Relaxed structures from a DFT study of the Σ33 (441)[1-10] symmetric tilt grain boundary in fcc Rh

They can include metastable forms and reference structures, such as a clean host or a free molecule. Learned potentials proposed many of the starting structures, and made any amorphous part.

One form of the boundary (Rh74), relaxed in r2SCAN:
74
Lattice="2.6874 0 0 0 15.4382 0 0 0 24.9316" pbc="T T T"
Rh 0.672 12.531 0.081
Rh 2.016 2.911 0.7
Rh 0.672 8.869 0.653
Rh 2.016 14.585 1.185
Rh 0.672 5.023 1.709
Rh 2.016 10.933 1.708
Rh 0.672 1.197 2.285
Rh 2.016 7.241 2.299
Rh 0.672 12.978 2.795
Rh 2.016 3.262 3.276
Rh 0.672 9.269 3.331
Rh 2.016 15.085 3.94
Rh 0.672 6.794 4.425
Rh 2.016 11.266 4.414
Rh 0.672 4.415 5.134
Rh 0.672 1.743 5.224
Rh 0.672 13.308 5.39
Rh 2.016 8.781 5.625
Rh 2.016 6.167 6.633
Rh 2.016 15.306 6.628
Rh 0.672 10.792 6.703
Rh 2.016 3.555 7.203
Rh 0.672 8.092 7.778
Rh 0.672 13.332 7.878
Rh 0.672 1.555 8.241
Rh 0.672 5.407 8.819
Rh 2.016 11.333 8.893
Rh 2.016 14.995 9.402
Rh 2.016 3.289 9.844
Rh 0.672 9.333 9.837
Rh 2.016 7.088 10.449
Rh 0.672 12.968 10.522
Rh 0.672 1.245 10.95
Rh 0.672 4.962 11.471
Rh 2.016 10.889 11.518
Rh 2.016 14.62 12.087
Rh 0.672 8.727 12.301
Rh 2.016 2.907 12.546
Rh 2.016 6.569 13.118
Rh 0.672 12.527 13.165
Rh 0.672 0.853 13.65
Rh 0.672 4.505 14.173
Rh 2.016 10.415 14.175
Rh 0.672 8.198 14.765
Rh 2.016 14.241 14.751
Rh 2.016 2.46 15.26
Rh 0.672 12.177 15.741
Rh 2.016 6.17 15.796
Rh 0.672 0.353 16.405
Rh 0.672 4.172 16.88
Rh 2.016 8.644 16.891
Rh 2.016 11.023 17.6
Rh 2.016 13.695 17.69
Rh 2.016 2.13 17.856
Rh 0.672 6.658 18.09
Rh 0.672 0.132 19.094
Rh 0.672 9.271 19.099
Rh 2.016 4.646 19.169
Rh 0.672 11.883 19.668
Rh 2.016 7.346 20.244
Rh 2.016 2.107 20.343
Rh 2.016 13.883 20.707
Rh 2.016 10.031 21.284
Rh 0.672 4.106 21.359
Rh 0.672 0.443 21.868
Rh 2.016 6.105 22.303
Rh 0.672 12.149 22.31
Rh 0.672 8.35 22.915
Rh 2.016 2.47 22.988
Rh 2.016 14.193 23.416
Rh 2.016 10.476 23.937
Rh 0.672 4.549 23.984
Rh 0.672 0.818 24.553
Rh 2.016 6.711 24.767

One form of the boundary (Rh82), relaxed in r2SCAN:
82
Lattice="2.6874 0 0 0 15.4382 0 0 0 27.7168" pbc="T T T"
Rh 0 9.993 0.416
Rh 1.344 0.487 0.566
Rh 0 6.292 1.008
Rh 1.344 12.116 1.374
Rh 0 2.596 1.513
Rh 1.344 8.347 2.058
Rh 1.344 4.664 2.646
Rh 0 0.179 2.759
Rh 0 10.421 3.058
Rh 0 13.198 3.325
Rh 1.344 2.214 3.736
Rh 0 6.749 3.688
Rh 0 4.279 4.955
Rh 1.344 8.807 4.955
Rh 1.344 11.64 4.955
Rh 1.344 14.982 4.955
Rh 1.344 2.214 6.175
Rh 0 6.749 6.222
Rh 0 13.198 6.585
Rh 0 10.421 6.852
Rh 0 0.179 7.152
Rh 1.344 4.664 7.264
Rh 1.344 8.347 7.853
Rh 0 2.596 8.398
Rh 1.344 12.116 8.536
Rh 0 6.292 8.903
Rh 1.344 0.487 9.344
Rh 0 9.993 9.495
Rh 1.344 4.256 9.988
Rh 0 13.789 10.139
Rh 1.344 7.926 10.546
Rh 0 2.144 10.988
Rh 1.344 11.671 11.138
Rh 0 5.861 11.609
Rh 1.344 0 11.884
Rh 0 9.577 12.16
Rh 1.344 3.767 12.631
Rh 0 13.294 12.781
Rh 1.344 7.512 13.223
Rh 0 1.649 13.63
Rh 1.344 11.182 13.78
Rh 0 5.445 14.274
Rh 1.344 14.952 14.425
Rh 0 9.146 14.866
Rh 1.344 3.322 15.233
Rh 0 12.842 15.371
Rh 1.344 7.091 15.916
Rh 1.344 10.774 16.505
Rh 0 15.259 16.617
Rh 0 5.018 16.917
Rh 0 2.24 17.184
Rh 0 8.689 17.546
Rh 1.344 13.224 17.594
Rh 1.344 0.456 18.814
Rh 1.344 3.798 18.814
Rh 1.344 6.631 18.814
Rh 0 11.159 18.814
Rh 1.344 13.224 20.033
Rh 0 8.689 20.081
Rh 0 2.24 20.444
Rh 0 5.018 20.71
Rh 0 15.259 21.01
Rh 1.344 10.774 21.123
Rh 1.344 7.091 21.711
Rh 0 12.842 22.256
Rh 1.344 3.322 22.395
Rh 0 9.146 22.761
Rh 1.344 14.952 23.203
Rh 0 5.445 23.353
Rh 1.344 11.182 23.847
Rh 0 1.649 23.998
Rh 1.344 7.512 24.404
Rh 0 13.294 24.847
Rh 1.344 3.767 24.996
Rh 0 9.577 25.467
Rh 1.344 0 25.743
Rh 0 5.861 26.018
Rh 1.344 11.671 26.489
Rh 0 2.144 26.639
Rh 1.344 7.926 27.081
Rh 0 13.789 27.488
Rh 1.344 4.256 27.639

One form of the boundary (Rh76), relaxed in r2SCAN:
76
Lattice="2.6874 0 0 0 15.4382 0 0 0 25.6788" pbc="T T T"
Rh 0.672 12.468 0.3
Rh 2.016 2.908 0.548
Rh 0.672 8.752 0.862
Rh 2.016 14.555 1.327
Rh 0.672 4.992 1.479
Rh 2.016 10.839 1.908
Rh 0.672 1.262 2.164
Rh 2.016 7.092 2.474
Rh 0.672 12.975 2.995
Rh 2.016 3.318 3.202
Rh 0.672 9.148 3.529
Rh 0.672 5.45 4.072
Rh 0.672 0.642 4.488
Rh 2.016 11.22 4.526
Rh 2.016 13.956 5.129
Rh 2.016 7.45 5.156
Rh 0.672 3.305 5.499
Rh 0.672 9.446 6.181
Rh 2.016 1.335 6.603
Rh 0.672 12.119 6.604
Rh 0.672 5.789 6.705
Rh 0.672 14.663 7.486
Rh 2.016 3.769 7.784
Rh 2.016 7.65 8.093
Rh 2.016 10.375 8.213
Rh 2.016 12.773 8.747
Rh 0.672 1.74 8.867
Rh 0.672 5.557 9.341
Rh 2.016 15.148 9.825
Rh 0.672 9.166 10.04
Rh 2.016 3.457 10.444
Rh 0.672 13.069 10.895
Rh 2.016 7.105 11.026
Rh 0.672 1.363 11.496
Rh 2.016 10.89 11.628
Rh 0.672 5.049 12.073
Rh 2.016 14.717 12.487
Rh 0.672 8.792 12.665
Rh 2.016 2.97 13.139
Rh 0.672 12.53 13.388
Rh 2.016 6.686 13.702
Rh 0.672 0.883 14.166
Rh 2.016 10.447 14.318
Rh 0.672 4.599 14.747
Rh 2.016 14.176 15.003
Rh 0.672 8.346 15.313
Rh 2.016 2.463 15.834
Rh 0.672 12.121 16.041
Rh 2.016 6.29 16.368
Rh 2.016 9.989 16.911
Rh 2.016 14.797 17.328
Rh 0.672 4.218 17.365
Rh 0.672 1.482 17.968
Rh 0.672 7.988 17.995
Rh 2.016 12.133 18.338
Rh 2.016 5.992 19.021
Rh 2.016 3.319 19.444
Rh 0.672 14.103 19.443
Rh 2.016 9.649 19.545
Rh 2.016 0.775 20.326
Rh 0.672 11.669 20.623
Rh 0.672 7.788 20.933
Rh 0.672 5.063 21.052
Rh 0.672 2.665 21.586
Rh 2.016 13.698 21.707
Rh 2.016 9.882 22.18
Rh 0.672 0.29 22.664
Rh 2.016 6.273 22.879
Rh 0.672 11.981 23.284
Rh 2.016 2.37 23.735
Rh 0.672 8.333 23.866
Rh 2.016 14.075 24.335
Rh 0.672 4.548 24.468
Rh 2.016 10.389 24.912
Rh 0.672 0.721 25.326
Rh 2.016 6.646 25.504

One form of the boundary (Rh72), relaxed in r2SCAN:
72
Lattice="2.6874 0 0 0 15.4382 0 0 0 24.2725" pbc="T T T"
Rh 1.344 14.269 0.165
Rh 0 4.688 0.357
Rh 1.344 10.536 0.731
Rh 0 0.939 1.187
Rh 1.344 6.78 1.291
Rh 0 12.621 1.747
Rh 1.344 3.031 2.121
Rh 0 8.888 2.313
Rh 1.344 14.729 2.805
Rh 0 5.135 2.989
Rh 1.344 10.98 3.366
Rh 0 1.399 3.863
Rh 1.344 7.252 3.908
Rh 0 13.055 4.377
Rh 1.344 3.564 4.746
Rh 0 9.291 4.941
Rh 0 5.687 5.548
Rh 1.344 15.189 5.517
Rh 1.344 11.294 6.031
Rh 1.344 7.88 6.688
Rh 1.344 2.157 6.804
Rh 0 13.29 6.91
Rh 1.344 5.571 7.704
Rh 0 9.876 7.81
Rh 0 0.161 7.926
Rh 0 3.575 8.584
Rh 0 7.47 9.098
Rh 1.344 13.406 9.066
Rh 1.344 1.572 9.673
Rh 0 11.283 9.868
Rh 1.344 5.336 10.237
Rh 0 14.971 10.706
Rh 1.344 9.118 10.751
Rh 0 3.261 11.249
Rh 1.344 12.854 11.625
Rh 0 7.01 11.809
Rh 1.344 1.169 12.301
Rh 0 10.75 12.493
Rh 1.344 4.902 12.867
Rh 0 14.499 13.323
Rh 1.344 8.658 13.427
Rh 0 2.817 13.883
Rh 1.344 12.407 14.257
Rh 0 6.55 14.449
Rh 1.344 0.709 14.942
Rh 0 10.303 15.125
Rh 1.344 4.459 15.502
Rh 1.344 8.186 16.045
Rh 0 14.039 15.999
Rh 0 2.383 16.514
Rh 1.344 11.874 16.882
Rh 0 6.148 17.077
Rh 1.344 0.249 17.653
Rh 0 9.751 17.684
Rh 1.344 4.144 18.167
Rh 1.344 7.558 18.824
Rh 1.344 13.282 18.94
Rh 0 2.149 19.046
Rh 1.344 9.868 19.841
Rh 0 5.562 19.947
Rh 0 15.277 20.063
Rh 0 11.863 20.72
Rh 1.344 2.032 21.202
Rh 0 7.968 21.234
Rh 1.344 13.867 21.81
Rh 0 4.155 22.005
Rh 1.344 10.102 22.373
Rh 0 0.467 22.842
Rh 1.344 6.32 22.887
Rh 0 12.178 23.385
Rh 1.344 2.584 23.762
Rh 0 8.428 23.945

The cleaved cell (Rh74, net moment 4.8 μB), relaxed in r2SCAN:
74
Lattice="2.6874 0 0 0 15.4382 0 0 0 37.9316" pbc="T T F"
Rh 2.017 0.036 6.198
Rh 2.017 3.818 6.799
Rh 0.674 13.445 7.152
Rh 0.674 1.736 7.668
Rh 2.017 11.401 8.141
Rh 0.674 5.465 8.337
Rh 2.017 15.104 8.754
Rh 0.674 9.302 9.048
Rh 2.017 3.368 9.33
Rh 0.674 13.007 9.786
Rh 2.017 7.168 9.867
Rh 0.674 1.289 10.377
Rh 2.017 10.905 10.727
Rh 0.674 5.048 10.947
Rh 2.017 14.634 11.389
Rh 0.674 8.809 11.622
Rh 2.017 2.948 11.955
Rh 0.674 12.545 12.415
Rh 2.017 6.669 12.532
Rh 0.674 0.853 13.026
Rh 2.017 10.476 13.413
Rh 0.674 4.566 13.565
Rh 0.674 8.313 14.132
Rh 2.017 14.229 14.094
Rh 2.017 2.492 14.625
Rh 0.674 12.157 15.049
Rh 2.017 6.244 15.167
Rh 0.674 0.373 15.739
Rh 0.674 4.203 16.237
Rh 2.017 8.701 16.278
Rh 2.017 11.083 16.988
Rh 2.017 13.743 17.006
Rh 2.017 2.153 17.213
Rh 0.674 6.7 17.44
Rh 0.674 0.164 18.452
Rh 2.017 4.697 18.509
Rh 0.674 9.319 18.498
Rh 0.674 11.898 19.07
Rh 2.017 7.361 19.59
Rh 2.017 2.175 19.699
Rh 2.017 13.912 20.074
Rh 0.674 4.213 20.7
Rh 2.017 10.028 20.72
Rh 0.674 0.499 21.206
Rh 2.017 6.218 21.708
Rh 0.674 12.174 21.706
Rh 2.017 2.56 22.322
Rh 0.674 8.407 22.434
Rh 2.017 14.257 22.764
Rh 0.674 4.635 23.336
Rh 2.017 10.529 23.378
Rh 0.674 0.924 23.88
Rh 2.017 6.77 24.224
Rh 0.674 12.617 24.409
Rh 2.017 3.015 24.976
Rh 0.674 8.876 25.102
Rh 2.017 14.695 25.414
Rh 0.674 5.088 25.973
Rh 2.017 10.971 26.016
Rh 0.674 1.328 26.522
Rh 2.017 7.243 26.823
Rh 0.674 13.037 27.028
Rh 2.017 3.439 27.712
Rh 0.674 9.398 27.699
Rh 2.017 15.074 28.085
Rh 0.674 5.729 28.545
Rh 2.017 11.456 28.715
Rh 0.674 1.545 29.126
Rh 2.017 7.9 29.443
Rh 0.674 13.477 29.625
Rh 0.674 3.73 30.167
Rh 0.674 9.996 30.347
Rh 2.017 5.764 30.932
Rh 0.674 7.869 31.734

The cleaved cell (Rh74, net moment 0.4 μB), relaxed in r2SCAN:
74
Lattice="2.6874 0 0 0 15.4382 0 0 0 37.9316" pbc="T T F"
Rh 2.017 3.793 6.502
Rh 0.674 13.43 6.908
Rh 0.674 1.727 7.429
Rh 2.017 11.392 7.838
Rh 0.674 5.473 8.025
Rh 2.017 15.111 8.398
Rh 0.674 9.314 8.744
Rh 2.017 3.378 9.024
Rh 0.674 13.023 9.467
Rh 2.017 7.166 9.566
Rh 0.674 1.273 10.066
Rh 2.017 10.901 10.44
Rh 0.674 5.037 10.634
Rh 2.017 14.631 11.105
Rh 0.674 8.801 11.314
Rh 2.017 2.944 11.652
Rh 0.674 12.536 12.095
Rh 2.017 6.664 12.227
Rh 0.674 0.865 12.71
Rh 2.017 10.475 13.124
Rh 0.674 4.561 13.261
Rh 0.674 8.307 13.825
Rh 2.017 14.235 13.765
Rh 2.017 2.483 14.325
Rh 0.674 12.166 14.745
Rh 2.017 6.238 14.859
Rh 0.674 0.356 15.438
Rh 0.674 4.201 15.936
Rh 2.017 8.695 15.97
Rh 2.017 11.076 16.671
Rh 2.017 13.734 16.713
Rh 2.017 2.142 16.899
Rh 0.674 6.697 17.133
Rh 0.674 0.169 18.149
Rh 2.017 4.698 18.21
Rh 0.674 9.323 18.192
Rh 0.674 11.911 18.75
Rh 2.017 7.361 19.282
Rh 2.017 2.181 19.387
Rh 2.017 13.916 19.762
Rh 0.674 4.207 20.399
Rh 2.017 10.035 20.404
Rh 0.674 0.505 20.899
Rh 2.017 6.214 21.398
Rh 0.674 12.177 21.402
Rh 2.017 2.557 22.023
Rh 0.674 8.408 22.11
Rh 2.017 14.259 22.446
Rh 0.674 4.628 23.031
Rh 2.017 10.526 23.066
Rh 0.674 0.913 23.571
Rh 2.017 6.768 23.908
Rh 0.674 12.625 24.084
Rh 2.017 3.011 24.684
Rh 0.674 8.877 24.776
Rh 2.017 14.704 25.135
Rh 0.674 5.103 25.654
Rh 2.017 10.973 25.707
Rh 0.674 1.328 26.227
Rh 2.017 7.237 26.508
Rh 0.674 13.032 26.706
Rh 2.017 3.451 27.404
Rh 0.674 9.372 27.368
Rh 2.017 15.051 27.781
Rh 0.674 5.74 28.244
Rh 2.017 11.447 28.364
Rh 0.674 1.591 28.873
Rh 2.017 7.924 29.134
Rh 0.674 13.411 29.407
Rh 0.674 3.78 29.892
Rh 0.674 10.027 30.027
Rh 2.017 15.413 30.379
Rh 2.017 5.808 30.636
Rh 0.674 7.917 31.429
